Relaxed structures from a DFT study of Ru at the Σ5 (001) twist grain boundary in bcc Mo

They can include metastable forms and reference structures, such as a clean host or a free molecule. Learned potentials proposed many of the starting structures, and made any amorphous part.

A periodic cell (Mo163Ru), relaxed in r2SCAN with the first 32 atoms held:
164
Lattice="9.9636 0 0 0 9.9636 0 -1.9842 1.9842 26.1971" pbc="T T T"
Mo 8.542 0.077 0
Mo 5.398 1.915 0
Mo 3.56 5.059 0
Mo 0.416 6.897 0
Mo 2.547 2.244 0.391
Mo 6.412 4.729 0.389
Mo 7.529 7.226 0.391
Mo 1.431 9.711 0.389
Mo 3.637 0.346 1.726
Mo 0.344 1.646 1.73
Mo 8.619 5.328 1.726
Mo 5.326 6.629 1.73
Mo 7.367 2.426 1.924
Mo 4.48 3.487 1.946
Mo 1.596 4.55 1.923
Mo 2.384 7.408 1.924
Mo 9.462 8.469 1.946
Mo 6.578 9.532 1.923
Mo 4.986 2.981 24.251
Mo 1.066 5.079 24.274
Mo 3.925 5.868 24.273
Mo 0.004 7.963 24.251
Mo 6.049 10.062 24.274
Mo -1.057 10.85 24.273
Mo 1.845 2.138 24.471
Mo -1.837 3.827 24.467
Mo 6.827 7.12 24.471
Mo 3.145 8.81 24.467
Mo 6.228 4.914 25.808
Mo -1.239 6.03 25.807
Mo 1.246 9.896 25.808
Mo 3.743 11.012 25.807
Mo 8.489 0.489 3.422
Mo 5.458 1.492 3.415
Mo 2.483 2.447 3.401
Mo 9.463 3.483 3.411
Mo 6.48 4.516 3.397
Mo 3.506 5.472 3.421
Mo 0.476 6.476 3.414
Mo 7.466 7.428 3.4
Mo 4.482 8.464 3.412
Mo 1.498 9.498 3.399
Mo 3.488 0.478 4.946
Mo 5.476 6.478 4.943
Mo 0.495 1.495 4.95
Mo 7.47 2.48 4.987
Mo 4.483 3.476 5.003
Mo 1.497 4.473 4.996
Mo 8.47 5.46 4.951
Mo 2.488 7.461 4.99
Mo 9.469 8.459 5.005
Mo 6.483 9.453 4.997
Mo 5.479 1.478 6.546
Mo -0.495 3.472 6.546
Mo 6.473 4.472 6.538
Mo 4.487 8.453 6.549
Mo 1.493 9.455 6.547
Mo 2.492 2.477 6.554
Mo 3.488 5.462 6.563
Mo 0.494 6.465 6.551
Mo 7.474 7.459 6.551
Mo 8.475 10.441 6.566
Mo 0.495 1.476 8.101
Mo 7.481 2.467 8.111
Mo 8.46 5.467 8.106
Mo 5.479 6.462 8.092
Mo 2.504 7.456 8.116
Mo 3.487 10.441 8.107
Mo 4.481 3.46 8.153
Mo 1.488 4.474 8.155
Mo -0.49 8.442 8.167
Mo 6.483 9.448 8.151
Mo 5.49 1.458 9.652
Mo 2.504 2.509 9.711
Mo -0.481 3.463 9.681
Mo 6.452 4.451 9.657
Mo 3.47 5.405 9.711
Mo 0.497 6.462 9.669
Mo 7.486 7.492 9.72
Mo 4.538 8.454 9.698
Mo 1.482 9.448 9.681
Mo 8.454 10.38 9.74
Mo 0.491 1.476 11.145
Mo 5.459 6.407 11.12
Mo 7.572 2.549 11.173
Mo 8.341 5.382 11.185
Mo 2.616 7.526 11.163
Mo 3.384 10.37 11.175
Mo 4.712 3.263 11.398
Mo 1.277 4.655 11.391
Mo -0.293 8.254 11.407
Ru 6.096 10.008 11.738
Mo 7.29 7.816 12.549
Mo 2.433 2.759 12.673
Mo 3.528 5.194 12.691
Mo 8.527 10.195 12.662
Mo 4.603 7.999 13.113
Mo 1.369 9.951 13.148
Mo -0.329 2.98 13.179
Mo 6.315 5.02 13.176
Mo -0.812 5.971 13.449
Mo 6.772 2.087 13.508
Mo 1.769 7.042 13.471
Mo 4.18 10.921 13.516
Mo 4.851 3.134 14.838
Mo 1.104 4.877 14.81
Mo -0.131 8.111 14.822
Mo 6.101 9.866 14.856
Mo 1.933 1.92 15.027
Mo 7.973 4.02 15.006
Mo 4.039 6.079 15.02
Mo 6.929 6.945 14.959
Mo 2.994 8.977 15.021
Mo -0.952 11.058 15.006
Mo 6.94 2.013 16.507
Mo -0.008 3.025 16.502
Mo 2.986 4.002 16.494
Mo 5.989 4.992 16.501
Mo -0.966 5.999 16.49
Mo 1.957 6.984 16.492
Mo 4.98 8.005 16.497
Mo 7.969 8.983 16.49
Mo 0.997 9.955 16.507
Mo 4.015 10.977 16.513
Mo 4.97 3.006 18.042
Mo 1.004 4.992 18.04
Mo -0.01 7.983 18.04
Mo 5.986 9.975 18.05
Mo 1.99 2 18.092
Mo 7.971 4 18.086
Mo 3.988 5.989 18.082
Mo 6.974 6.983 18.077
Mo 2.988 8.975 18.093
Mo -0.996 10.974 18.081
Mo 6.973 2.003 19.641
Mo -0.001 2.999 19.646
Mo 2.989 3.989 19.639
Mo -0.996 5.985 19.643
Mo 1.99 6.982 19.636
Mo 4.982 7.978 19.646
Mo 7.973 8.97 19.638
Mo 5.982 4.987 19.651
Mo 1.001 9.968 19.653
Mo 3.986 10.967 19.651
Mo 1.986 1.996 21.249
Mo 4.984 2.994 21.193
Mo 7.984 3.985 21.248
Mo 0.998 4.99 21.198
Mo 3.987 5.977 21.208
Mo 6.968 6.978 21.244
Mo 0.002 7.974 21.194
Mo 3.002 8.966 21.25
Mo 5.98 9.971 21.202
Mo -0.995 10.959 21.207
Mo 6.975 2.011 22.779
Mo 0.003 2.988 22.786
Mo 2.996 3.962 22.782
Mo 6.02 4.986 22.799
Mo -1.03 5.972 22.795
Mo 1.993 6.992 22.778
Mo 4.986 7.969 22.787
Mo 7.978 8.944 22.782
Mo 1.038 9.967 22.8
Mo 3.952 10.952 22.797

A periodic cell (Mo163Ru), relaxed in r2SCAN with the first 32 atoms held:
164
Lattice="9.9636 0 0 0 9.9636 0 -1.9842 1.9842 26.1971" pbc="T T T"
Mo 8.542 0.077 0
Mo 5.398 1.915 0
Mo 3.56 5.059 0
Mo 0.416 6.897 0
Mo 2.547 2.244 0.391
Mo 6.412 4.729 0.389
Mo 7.529 7.226 0.391
Mo 1.431 9.711 0.389
Mo 3.637 0.346 1.726
Mo 0.344 1.646 1.73
Mo 8.619 5.328 1.726
Mo 5.326 6.629 1.73
Mo 7.367 2.426 1.924
Mo 4.48 3.487 1.946
Mo 1.596 4.55 1.923
Mo 2.384 7.408 1.924
Mo 9.462 8.469 1.946
Mo 6.578 9.532 1.923
Mo 4.986 2.981 24.251
Mo 1.066 5.079 24.274
Mo 3.925 5.868 24.273
Mo 0.004 7.963 24.251
Mo 6.049 10.062 24.274
Mo -1.057 10.85 24.273
Mo 1.845 2.138 24.471
Mo -1.837 3.827 24.467
Mo 6.827 7.12 24.471
Mo 3.145 8.81 24.467
Mo 6.228 4.914 25.808
Mo -1.239 6.03 25.807
Mo 1.246 9.896 25.808
Mo 3.743 11.012 25.807
Mo 8.487 0.494 3.418
Mo 5.457 1.497 3.414
Mo 2.484 2.453 3.4
Mo 9.463 3.487 3.411
Mo 6.478 4.521 3.397
Mo 3.505 5.477 3.42
Mo 0.475 6.479 3.413
Mo 7.465 7.435 3.402
Mo 4.481 8.468 3.412
Mo 1.498 9.503 3.398
Mo 0.494 1.504 4.946
Mo 8.468 5.471 4.948
Mo 5.474 6.487 4.95
Mo 3.487 0.488 4.95
Mo 7.468 2.49 4.987
Mo 4.484 3.486 5.002
Mo 1.498 4.483 4.996
Mo 2.486 7.473 4.991
Mo 9.465 8.467 5.004
Mo 6.479 9.464 4.997
Mo 2.489 2.493 6.549
Mo 9.466 3.486 6.549
Mo 6.471 4.486 6.543
Mo 4.485 8.467 6.55
Mo 1.49 9.468 6.544
Mo 5.474 1.493 6.553
Mo 3.489 5.476 6.562
Mo 0.494 6.476 6.552
Mo 7.471 7.47 6.554
Mo 8.47 10.456 6.559
Mo 0.495 1.494 8.097
Mo 7.475 2.491 8.114
Mo 8.462 5.478 8.107
Mo 5.48 6.476 8.113
Mo 2.493 7.471 8.122
Mo 3.48 10.463 8.112
Mo 4.485 3.478 8.157
Mo 1.493 4.494 8.156
Mo -0.498 8.457 8.161
Mo 6.474 9.474 8.161
Mo 5.474 1.498 9.685
Mo 2.492 2.533 9.697
Mo -0.48 3.481 9.685
Mo 6.455 4.481 9.679
Mo 3.487 5.453 9.715
Mo 0.499 6.471 9.682
Mo 7.475 7.507 9.713
Mo 4.506 8.464 9.681
Mo 1.473 9.466 9.684
Mo 8.46 10.417 9.705
Mo 0.496 1.502 11.146
Mo 7.567 2.535 11.172
Mo 8.367 5.413 11.175
Mo 5.486 6.486 11.194
Mo 2.617 7.583 11.197
Mo 3.376 10.38 11.185
Mo 4.626 3.338 11.374
Mo 1.353 4.655 11.378
Mo -0.321 8.293 11.387
Mo 6.268 9.637 11.395
Mo 2.423 2.74 12.703
Mo 3.565 5.255 12.703
Mo 7.392 7.701 12.708
Mo 8.508 10.193 12.687
Mo 6.479 4.786 13.008
Mo -0.427 3.056 13.099
Ru 4.598 8.074 13.105
Mo 1.297 9.965 13.201
Mo 6.718 2.024 13.502
Mo -0.745 5.911 13.489
Mo 1.78 7.047 13.491
Mo 4.213 10.878 13.483
Mo 4.823 3.149 14.813
Mo 1.166 4.842 14.82
Mo -0.136 8.104 14.825
Mo 6.146 9.762 14.803
Mo 1.933 1.89 15.022
Mo 7.984 3.98 15.049
Mo 4.099 6.099 14.999
Mo 6.904 6.862 15.009
Mo 3.005 8.972 15.001
Mo -0.948 11.049 15.022
Mo 6.938 1.98 16.493
Mo -0.001 3.003 16.511
Mo 2.99 3.982 16.509
Mo 5.985 4.957 16.509
Mo -0.949 5.976 16.5
Mo 1.972 6.971 16.482
Mo 4.982 7.989 16.513
Mo 7.979 8.958 16.506
Mo 0.998 9.938 16.516
Mo 4.024 10.958 16.485
Mo 4.975 2.985 18.036
Mo 1.011 4.978 18.041
Mo -0.004 7.969 18.039
Mo 5.992 9.958 18.036
Mo 1.996 1.982 18.09
Mo 7.975 3.98 18.1
Mo 3.991 5.976 18.074
Mo 6.98 6.963 18.084
Mo 2.993 8.963 18.084
Mo -0.99 10.958 18.082
Mo 6.974 1.99 19.637
Mo 0.004 2.985 19.648
Mo 2.994 3.977 19.643
Mo -0.989 5.973 19.647
Mo 1.995 6.973 19.634
Mo 4.986 7.968 19.646
Mo 7.975 8.958 19.643
Mo 3.988 10.954 19.643
Mo 5.986 4.973 19.653
Mo 1.004 9.955 19.654
Mo 1.99 1.988 21.248
Mo 4.986 2.984 21.192
Mo 1.001 4.981 21.2
Mo 3.99 5.969 21.205
Mo 6.969 6.97 21.246
Mo 0.005 7.966 21.194
Mo 3.005 8.957 21.248
Mo 5.982 9.963 21.199
Mo -0.993 10.95 21.208
Mo 7.986 3.977 21.252
Mo 6.975 2.006 22.779
Mo 0.005 2.983 22.788
Mo 2.997 3.958 22.784
Mo 6.02 4.981 22.799
Mo -1.029 5.967 22.797
Mo 1.995 6.988 22.777
Mo 4.986 7.964 22.786
Mo 7.978 8.94 22.783
Mo 1.038 9.961 22.799
Mo 3.953 10.948 22.795

A slab (Mo163Ru), relaxed in r2SCAN with the first 32 atoms held:
164
Lattice="9.9636 0 0 0 9.9636 0 0 0 38.3" pbc="T T F"
Mo 6.091 0.108 15.738
Mo 8.925 0.887 15.743
Mo 5.013 2.987 15.703
Mo 1.109 5.09 15.738
Mo 3.943 5.869 15.743
Mo 0.031 7.969 15.703
Mo 1.841 2.189 15.95
Mo 8.189 3.787 15.952
Mo 6.823 7.171 15.95
Mo 3.207 8.769 15.952
Mo 3.747 1.057 17.239
Mo 6.282 4.921 17.241
Mo 8.729 6.039 17.239
Mo 1.3 9.903 17.241
Mo 6.525 2.136 17.725
Mo 3.495 3.86 17.706
Mo 1.543 7.118 17.725
Mo 8.477 8.842 17.706
Mo 9.441 1.721 18.032
Mo 0.591 4.265 18.031
Mo 4.458 6.703 18.032
Mo 5.572 9.247 18.031
Mo 1.653 2.368 19.405
Mo 8.374 3.621 19.4
Mo 6.635 7.35 19.405
Mo 3.392 8.603 19.4
Mo 7.506 0.505 19.589
Mo 4.61 1.551 19.585
Mo 5.417 4.436 19.588
Mo 2.524 5.487 19.589
Mo 9.592 6.533 19.585
Mo 0.435 9.418 19.588
Mo 9.154 1.06 6.534
Mo 5.047 3.116 6.536
Mo 7.952 3.842 6.537
Mo 1.098 5.163 6.518
Mo 3.939 5.784 6.515
Mo 7.116 7.159 6.515
Mo 9.889 7.766 6.508
Mo 3.02 9.144 6.532
Mo 5.913 9.789 6.518
Ru 2.032 1.99 6.638
Mo 4.048 0.98 7.923
Mo 7.014 1.98 7.91
Mo 0.011 2.996 7.909
Mo 3.027 3.987 7.938
Mo 6.017 4.98 7.928
Mo 8.991 5.954 7.946
Mo 2.035 6.994 7.929
Mo 5.003 7.963 7.92
Mo 8.015 8.993 7.932
Mo 1.024 9.95 7.926
Mo 9.008 0.998 9.547
Mo 5.018 2.988 9.54
Mo 1.027 4.981 9.538
Mo 4.025 5.979 9.546
Mo 0.031 7.963 9.534
Mo 6.018 9.961 9.546
Mo 2.028 1.993 9.554
Mo 7.996 3.978 9.563
Mo 7.008 6.976 9.55
Mo 3.028 8.971 9.556
Mo 1.037 0.002 11.097
Mo 4.014 0.996 11.099
Mo 7.008 1.992 11.091
Mo 0.037 2.988 11.084
Mo 3.026 3.982 11.091
Mo 6.019 4.983 11.104
Mo 8.996 5.974 11.108
Mo 2.027 6.98 11.094
Mo 5.014 7.969 11.089
Mo 8.009 8.964 11.094
Mo 6.013 0.007 12.676
Mo 9.004 0.988 12.678
Mo 2.017 1.995 12.718
Mo 5.016 2.991 12.666
Mo 8.014 3.98 12.723
Mo 1.029 4.991 12.674
Mo 4.021 5.97 12.675
Mo 6.999 6.98 12.72
Mo 0.033 7.968 12.662
Mo 3.035 8.964 12.723
Mo 7.007 2.012 14.227
Mo 0.035 2.99 14.217
Mo 3.027 3.966 14.226
Mo 2.024 6.994 14.227
Mo 5.015 7.969 14.219
Mo 8.007 8.948 14.227
Mo 1.071 0.009 14.255
Mo 3.979 0.986 14.254
Mo 6.054 4.987 14.257
Mo 8.963 5.971 14.257
Mo 2.523 0.504 21.051
Mo 9.501 1.536 21.055
Mo 6.527 2.494 21.066
Mo 3.5 3.496 21.064
Mo 0.528 4.455 21.054
Mo 7.505 5.486 21.051
Mo 4.519 6.518 21.054
Mo 1.545 7.476 21.066
Mo 8.481 8.478 21.064
Mo 5.51 9.437 21.054
Mo 1.528 2.488 22.621
Mo 8.499 3.503 22.622
Mo 6.51 7.47 22.621
Mo 3.518 8.485 22.622
Mo 7.503 0.505 22.658
Mo 4.518 1.502 22.658
Mo 5.509 4.49 22.658
Mo 2.522 5.487 22.658
Mo 9.499 6.484 22.658
Mo 0.527 9.472 22.658
Mo 2.521 0.503 24.197
Mo 9.497 1.506 24.197
Mo 6.511 2.498 24.196
Mo 3.518 3.491 24.203
Mo 0.531 4.49 24.196
Mo 7.503 5.485 24.197
Mo 4.515 6.488 24.196
Mo 1.53 7.48 24.196
Mo 8.5 8.473 24.203
Mo 5.513 9.472 24.196
Mo 7.502 0.508 25.804
Mo 4.522 1.503 25.803
Mo 1.528 2.497 25.782
Mo 8.497 3.492 25.795
Mo 5.512 4.489 25.802
Mo 2.52 5.49 25.804
Mo 9.504 6.485 25.802
Mo 6.51 7.479 25.782
Mo 3.516 8.474 25.796
Mo 0.53 9.471 25.802
Mo 2.522 0.495 27.344
Mo 9.487 1.502 27.342
Mo 6.509 2.498 27.317
Mo 3.529 3.493 27.345
Mo 0.53 4.501 27.341
Mo 7.503 5.477 27.344
Mo 4.505 6.484 27.342
Mo 1.527 7.48 27.317
Mo 8.511 8.475 27.345
Mo 5.512 9.483 27.341
Mo 1.526 2.497 28.899
Mo 6.508 7.478 28.899
Mo 7.484 0.514 28.982
Mo 4.525 1.522 28.984
Mo 8.493 3.476 28.982
Mo 5.531 4.481 28.982
Mo 2.502 5.497 28.982
Mo 9.507 6.504 28.983
Mo 3.511 8.457 28.983
Mo 0.55 9.464 28.982
Mo 6.511 2.5 30.324
Mo 1.527 7.482 30.324
Mo 2.535 0.637 30.422
Mo 9.626 1.489 30.421
Mo 3.388 3.51 30.423
Mo 0.515 4.363 30.42
Mo 7.518 5.617 30.422
Mo 4.645 6.47 30.421
Mo 8.371 8.491 30.424
Mo 5.498 9.343 30.42
Mo 1.525 2.501 31.806
Mo 6.508 7.481 31.806

A slab (Mo163Ru), relaxed in r2SCAN with the first 32 atoms held:
164
Lattice="9.9636 0 0 0 9.9636 0 0 0 38.3" pbc="T T F"
Mo 6.091 0.108 15.738
Mo 8.925 0.887 15.743
Mo 5.013 2.987 15.703
Mo 1.109 5.09 15.738
Mo 3.943 5.869 15.743
Mo 0.031 7.969 15.703
Mo 1.841 2.189 15.95
Mo 8.189 3.787 15.952
Mo 6.823 7.171 15.95
Mo 3.207 8.769 15.952
Mo 3.747 1.057 17.239
Mo 6.282 4.921 17.241
Mo 8.729 6.039 17.239
Mo 1.3 9.903 17.241
Mo 6.525 2.136 17.725
Mo 3.495 3.86 17.706
Mo 1.543 7.118 17.725
Mo 8.477 8.842 17.706
Mo 9.441 1.721 18.032
Mo 0.591 4.265 18.031
Mo 4.458 6.703 18.032
Mo 5.572 9.247 18.031
Mo 1.653 2.368 19.405
Mo 8.374 3.621 19.4
Mo 6.635 7.35 19.405
Mo 3.392 8.603 19.4
Mo 7.506 0.505 19.589
Mo 4.61 1.551 19.585
Mo 5.417 4.436 19.588
Mo 2.524 5.487 19.589
Mo 9.592 6.533 19.585
Mo 0.435 9.418 19.588
Mo 8.809 1.105 6.516
Mo 2.2 1.992 6.535
Mo 8.188 3.912 6.521
Mo 0.815 5.095 6.505
Mo 4.086 5.826 6.535
Mo 6.862 7.033 6.535
Mo 0.222 7.846 6.51
Mo 2.852 9.064 6.522
Mo 6.146 9.923 6.533
Ru 5.011 2.987 6.637
Mo 1.025 0.015 7.925
Mo 4.008 0.97 7.923
Mo 7.009 1.99 7.942
Mo 0.055 2.98 7.931
Mo 3.008 3.991 7.926
Mo 6.017 5.007 7.915
Mo 8.979 5.99 7.948
Mo 2.053 6.965 7.934
Mo 5.002 7.969 7.908
Mo 8.001 8.962 7.925
Mo 6.01 0.002 9.544
Mo 9.006 0.989 9.548
Mo 5.015 2.988 9.542
Mo 8.001 3.987 9.549
Mo 1.022 4.988 9.538
Mo 4.026 5.97 9.547
Mo 0.036 7.973 9.535
Mo 2.03 1.99 9.558
Mo 7.002 6.986 9.563
Mo 3.019 8.96 9.557
Mo 1.034 0.001 11.1
Mo 4.015 0.999 11.099
Mo 7.007 1.993 11.092
Mo 0.036 2.988 11.095
Mo 3.028 3.981 11.086
Mo 6.016 4.979 11.095
Mo 8.992 5.981 11.108
Mo 2.025 6.977 11.095
Mo 5.013 7.97 11.091
Mo 8.009 8.963 11.093
Mo 6.012 0.009 12.676
Mo 9.002 0.987 12.677
Mo 2.017 1.995 12.723
Mo 5.014 2.99 12.665
Mo 8.015 3.981 12.722
Mo 1.025 4.992 12.671
Mo 4.023 5.967 12.677
Mo 6.997 6.98 12.723
Mo 0.035 7.97 12.664
Mo 3.032 8.96 12.722
Mo 7.007 2.012 14.226
Mo 0.034 2.989 14.22
Mo 3.025 3.966 14.224
Mo 2.025 6.994 14.227
Mo 5.015 7.972 14.22
Mo 8.006 8.946 14.225
Mo 1.07 0.008 14.255
Mo 3.978 0.988 14.255
Mo 6.051 4.99 14.254
Mo 8.963 5.968 14.256
Mo 2.522 0.504 21.052
Mo 9.501 1.536 21.055
Mo 6.526 2.494 21.066
Mo 3.5 3.496 21.064
Mo 0.528 4.455 21.054
Mo 7.504 5.486 21.051
Mo 4.519 6.518 21.054
Mo 1.544 7.476 21.066
Mo 8.481 8.478 21.064
Mo 5.51 9.437 21.055
Mo 1.528 2.488 22.621
Mo 8.499 3.503 22.622
Mo 6.51 7.47 22.621
Mo 3.518 8.484 22.622
Mo 7.503 0.505 22.658
Mo 4.517 1.502 22.659
Mo 5.509 4.49 22.658
Mo 2.522 5.487 22.658
Mo 9.499 6.484 22.659
Mo 0.527 9.472 22.658
Mo 2.521 0.503 24.197
Mo 9.497 1.506 24.197
Mo 6.511 2.498 24.196
Mo 3.518 3.491 24.203
Mo 0.531 4.49 24.196
Mo 7.503 5.485 24.197
Mo 4.515 6.488 24.197
Mo 1.53 7.48 24.196
Mo 8.499 8.473 24.203
Mo 5.513 9.472 24.197
Mo 7.502 0.508 25.804
Mo 4.522 1.503 25.803
Mo 1.528 2.497 25.782
Mo 8.497 3.492 25.796
Mo 5.511 4.489 25.803
Mo 2.52 5.49 25.804
Mo 9.504 6.485 25.803
Mo 6.51 7.479 25.782
Mo 3.515 8.474 25.796
Mo 0.53 9.47 25.803
Mo 2.522 0.495 27.345
Mo 9.487 1.502 27.342
Mo 6.509 2.498 27.317
Mo 3.529 3.493 27.345
Mo 0.53 4.501 27.341
Mo 7.503 5.477 27.345
Mo 4.505 6.484 27.342
Mo 1.527 7.479 27.317
Mo 8.511 8.475 27.345
Mo 5.512 9.483 27.341
Mo 1.526 2.497 28.9
Mo 6.508 7.478 28.9
Mo 7.484 0.514 28.982
Mo 4.525 1.522 28.984
Mo 8.493 3.475 28.983
Mo 5.532 4.481 28.982
Mo 2.502 5.496 28.982
Mo 9.507 6.504 28.984
Mo 3.511 8.457 28.983
Mo 0.55 9.463 28.982
Mo 6.51 2.5 30.324
Mo 1.528 7.481 30.324
Mo 2.536 0.635 30.422
Mo 9.626 1.488 30.421
Mo 3.388 3.509 30.424
Mo 0.515 4.362 30.42
Mo 7.518 5.617 30.422
Mo 4.644 6.47 30.421
Mo 8.37 8.491 30.424
Mo 5.497 9.344 30.42
Mo 1.526 2.5 31.806
Mo 6.508 7.482 31.806

A slab (Mo163Ru), relaxed in r2SCAN with the first 32 atoms held:
164
Lattice="9.9636 0 0 0 9.9636 0 0 0 38.3" pbc="T T F"
Mo 6.091 0.108 15.738
Mo 8.925 0.887 15.743
Mo 5.013 2.987 15.703
Mo 1.109 5.09 15.738
Mo 3.943 5.869 15.743
Mo 0.031 7.969 15.703
Mo 1.841 2.189 15.95
Mo 8.189 3.787 15.952
Mo 6.823 7.171 15.95
Mo 3.207 8.769 15.952
Mo 3.747 1.057 17.239
Mo 6.282 4.921 17.241
Mo 8.729 6.039 17.239
Mo 1.3 9.903 17.241
Mo 6.525 2.136 17.725
Mo 3.495 3.86 17.706
Mo 1.543 7.118 17.725
Mo 8.477 8.842 17.706
Mo 9.441 1.721 18.032
Mo 0.591 4.265 18.031
Mo 4.458 6.703 18.032
Mo 5.572 9.247 18.031
Mo 1.653 2.368 19.405
Mo 8.374 3.621 19.4
Mo 6.635 7.35 19.405
Mo 3.392 8.603 19.4
Mo 7.506 0.505 19.589
Mo 4.61 1.551 19.585
Mo 5.417 4.436 19.588
Mo 2.524 5.487 19.589
Mo 9.592 6.533 19.585
Mo 0.435 9.418 19.588
Mo 6.034 0.131 6.533
Mo 8.947 0.845 6.531
Mo 2.1 2.167 6.523
Mo 4.917 2.795 6.516
Mo 8.119 4.169 6.515
Mo 0.916 4.777 6.507
Mo 4.019 6.155 6.528
Mo 6.912 6.806 6.523
Mo 0.184 8.034 6.535
Ru 3.02 8.969 6.64
Mo 1.003 0.008 7.915
Mo 4.023 0.996 7.945
Mo 7.012 1.989 7.923
Mo 0.021 2.967 7.941
Mo 3.03 4.005 7.93
Mo 5.998 4.978 7.925
Mo 9.011 6.002 7.937
Mo 2.02 6.958 7.923
Mo 5.041 7.957 7.918
Mo 8.008 8.953 7.909
Mo 6.011 0.002 9.542
Mo 5.019 2.993 9.542
Mo 8.003 3.986 9.549
Mo 1.026 4.979 9.538
Mo 4.024 5.979 9.545
Mo 0.038 7.977 9.543
Mo 8.989 0.988 9.55
Mo 2.022 1.991 9.55
Mo 7.013 6.97 9.558
Mo 3.023 8.964 9.555
Mo 1.036 -0.001 11.096
Mo 4.016 0.996 11.104
Mo 7.009 1.997 11.092
Mo 0.03 2.985 11.097
Mo 3.026 3.985 11.096
Mo 6.013 4.979 11.1
Mo 8.997 5.978 11.106
Mo 2.025 6.979 11.086
Mo 5.014 7.969 11.088
Mo 8.007 8.962 11.089
Mo 6.01 0.01 12.675
Mo 9 0.987 12.676
Mo 2.016 1.996 12.723
Mo 5.014 2.989 12.666
Mo 8.014 3.982 12.72
Mo 1.028 4.988 12.672
Mo 4.023 5.969 12.677
Mo 6.999 6.976 12.722
Mo 0.034 7.973 12.668
Mo 3.033 8.96 12.72
Mo 7.007 2.011 14.225
Mo 0.035 2.991 14.221
Mo 3.025 3.964 14.228
Mo 2.024 6.994 14.225
Mo 5.015 7.971 14.218
Mo 8.007 8.947 14.226
Mo 1.069 0.007 14.255
Mo 3.98 0.987 14.257
Mo 6.051 4.99 14.254
Mo 8.959 5.969 14.256
Mo 2.522 0.504 21.051
Mo 9.5 1.536 21.054
Mo 6.526 2.493 21.066
Mo 3.499 3.496 21.064
Mo 0.528 4.455 21.055
Mo 7.504 5.486 21.051
Mo 4.519 6.518 21.055
Mo 1.544 7.475 21.066
Mo 8.481 8.477 21.064
Mo 5.51 9.437 21.054
Mo 1.528 2.488 22.621
Mo 8.499 3.502 22.622
Mo 6.509 7.469 22.621
Mo 3.517 8.484 22.622
Mo 7.503 0.504 22.658
Mo 4.517 1.502 22.658
Mo 5.508 4.49 22.658
Mo 2.521 5.486 22.658
Mo 9.499 6.483 22.658
Mo 0.527 9.472 22.658
Mo 2.52 0.502 24.197
Mo 9.496 1.506 24.197
Mo 6.511 2.498 24.196
Mo 3.517 3.491 24.203
Mo 0.53 4.489 24.196
Mo 7.502 5.484 24.197
Mo 4.514 6.487 24.197
Mo 1.529 7.479 24.196
Mo 8.499 8.473 24.203
Mo 5.512 9.471 24.196
Mo 7.501 0.507 25.804
Mo 4.521 1.502 25.803
Mo 1.527 2.497 25.782
Mo 8.496 3.492 25.796
Mo 5.511 4.488 25.803
Mo 2.519 5.489 25.804
Mo 9.503 6.484 25.803
Mo 6.509 7.478 25.782
Mo 3.514 8.473 25.796
Mo 0.529 9.47 25.803
Mo 2.521 0.494 27.344
Mo 9.486 1.502 27.342
Mo 6.508 2.497 27.317
Mo 3.528 3.492 27.345
Mo 0.529 4.5 27.341
Mo 7.502 5.476 27.345
Mo 4.504 6.483 27.342
Mo 1.526 7.479 27.317
Mo 8.51 8.474 27.345
Mo 5.511 9.482 27.341
Mo 1.525 2.496 28.9
Mo 6.507 7.478 28.9
Mo 7.483 0.514 28.982
Mo 4.524 1.522 28.984
Mo 8.491 3.475 28.983
Mo 5.53 4.481 28.982
Mo 2.501 5.495 28.982
Mo 9.506 6.503 28.984
Mo 3.51 8.457 28.983
Mo 0.549 9.463 28.982
Mo 6.508 2.499 30.324
Mo 1.527 7.481 30.324
Mo 2.534 0.635 30.422
Mo 9.625 1.487 30.421
Mo 3.387 3.508 30.424
Mo 0.514 4.361 30.42
Mo 7.516 5.617 30.422
Mo 4.643 6.469 30.421
Mo 8.369 8.49 30.424
Mo 5.496 9.343 30.42
Mo 1.525 2.5 31.806
Mo 6.506 7.481 31.806
